Relaxed structures: CoSi2 on In2AsP(110)

The contact is strained to fit the semiconductor's face, in one or more orientations, and the learned potential PET-MAD chose the terminations. DFT then relaxed each cell, with the semiconductor's middle held.

A periodic cell with two interfaces (As18Co30In36P18Si56), relaxed in r2SCAN:
158
Lattice="4.2479 6.001 0 -8.4958 6.001 0 1.7234 -1.3326 39.0703" pbc="T T T"
In 0 0.047 1.062
P -2.124 1.5 1.062
In -4.248 6.048 1.062
In 0 6.048 1.062
P -6.372 7.501 1.062
P -2.124 7.501 1.062
In -2.124 2.953 3.186
In 2.124 2.953 3.186
As -4.248 4.501 3.186
As 0 4.501 3.186
In -2.124 8.954 3.186
As -4.248 10.502 3.186
In 0 0.047 5.309
P -2.124 1.5 5.309
In -4.248 6.048 5.309
In 0 6.048 5.309
P -6.372 7.501 5.309
P -2.124 7.501 5.309
In -2.156 3.025 7.378
In 2.187 2.961 7.442
As 0.033 4.468 7.417
In -2.15 8.953 7.398
As -4.309 4.523 7.477
As -4.212 10.557 7.455
P -2.198 7.277 9.316
P -2.099 1.473 9.392
In 0.105 0.226 9.507
In 0.036 6.058 9.508
P -6.275 7.676 9.675
In -4.343 5.88 9.778
In -2.442 8.464 11.51
As -3.875 10.738 11.64
In -2.072 2.514 11.695
In 2.284 3.35 11.695
As -4.296 4.034 11.768
As -0.321 4.717 11.766
Co 1.033 4.354 13.762
Co -7.518 5.769 13.769
Co -1.02 5.825 13.821
Co -3.154 7.393 13.838
Co -1.127 1.391 13.902
Si 1.022 2.091 13.927
Si -3.262 5.163 13.855
Si -5.304 6.693 13.853
Si 1.082 6.65 13.904
Co -5.328 4.381 13.966
Si -1.029 3.526 14.11
Si 3.053 5.163 14.059
Si -1.091 8.162 14.055
Si -3.155 9.543 14.152
Co -2.15 4.413 15.75
Si 2.057 3.573 15.805
Co -6.454 7.292 15.773
Co -0.053 7.293 15.794
Si -4.309 8.064 15.826
Co -4.299 10.386 15.831
Si -0.118 0.658 15.889
Si -2.174 2.093 15.863
Si -4.281 3.622 15.852
Si -6.342 5.057 15.912
Si 0.044 5.054 15.872
Si -2.244 6.669 15.881
Si -1.118 3.628 17.723
Co 1.047 4.307 17.713
Si -3.205 5.109 17.728
Si 1.006 6.586 17.743
Si -1.095 8.069 17.734
Co -1.141 1.38 17.755
Si 1.031 2.056 17.758
Co -5.316 4.317 17.76
Si 3.162 5.099 17.784
Si -5.381 6.597 17.761
Co -3.265 7.383 17.751
Si -3.244 9.631 17.77
Si -0.063 0.617 19.646
Si 2.078 3.594 19.646
Co -2.157 4.357 19.6
Si 0.003 5.062 19.643
Co -0.043 7.33 19.612
Co 2.082 1.337 19.672
Si -2.151 2.088 19.685
Si -4.296 3.601 19.676
Co 4.203 4.359 19.678
Si -6.392 5.079 19.651
Si -2.205 6.624 19.651
Si -4.291 8.102 19.668
Si -1.091 3.6 21.482
Si -3.211 5.095 21.498
Si 1.013 6.593 21.513
Si -1.099 8.085 21.5
Co -1.081 1.33 21.579
Si 1.06 2.055 21.618
Co 1.062 4.318 21.564
Co -5.361 4.355 21.567
Si 3.187 5.074 21.619
Si -5.394 6.613 21.603
Co -3.263 7.37 21.58
Si -3.258 9.627 21.587
Si -2.149 2.083 23.404
Si -4.258 3.613 23.367
Co -2.114 4.355 23.386
Si 0.027 5.075 23.407
Si -2.186 6.607 23.379
Co -0.052 7.348 23.41
Si -0.1 0.622 23.512
Si 2.063 3.602 23.51
Si -6.359 5.028 23.481
Si -4.264 8.058 23.504
Co 4.208 4.352 23.614
Co 2.067 1.31 23.652
Si -1.064 3.625 25.207
Si -3.136 5.095 25.231
Si 0.993 6.568 25.219
P -1.046 7.993 25.25
Si -5.244 6.452 25.326
Si -3.114 9.533 25.28
Co -5.178 4.171 25.428
Co -1.256 1.425 25.46
Si 0.954 2.06 25.464
Co 1.007 4.369 25.528
Si 3.186 5.126 25.496
Co -3.088 7.31 25.459
In -3.145 2.951 26.902
P 0.05 0.605 27.12
Si 2.281 3.422 27.102
In -0.973 5.818 27.112
P -4.596 7.764 27.063
In -6.464 4.912 27.494
As 1.717 3.247 29.443
In -0.415 1.633 29.465
As -2.667 2.964 29.492
In -0.554 7.35 29.5
As -2.424 9.275 29.585
In -4.6 7.791 29.683
P -0.363 0.205 31.622
In -2.547 4.632 31.584
In 1.751 4.78 31.638
P -4.601 6.169 31.649
In -6.742 4.759 31.692
P -0.447 6.086 31.715
In -0.401 1.62 33.761
As -2.525 3.169 33.761
As 1.723 3.169 33.761
In -4.649 7.621 33.761
In -0.401 7.621 33.761
As -2.525 9.17 33.761
In -6.772 4.716 35.885
In -2.525 4.716 35.885
In 1.723 4.716 35.885
P -4.649 6.169 35.885
P -0.401 6.169 35.885
P 3.847 6.169 35.885
In -0.401 1.62 38.009
As -2.525 3.169 38.009
As 1.723 3.169 38.009
In -4.649 7.621 38.009
In -0.401 7.621 38.009
As -2.525 9.17 38.009
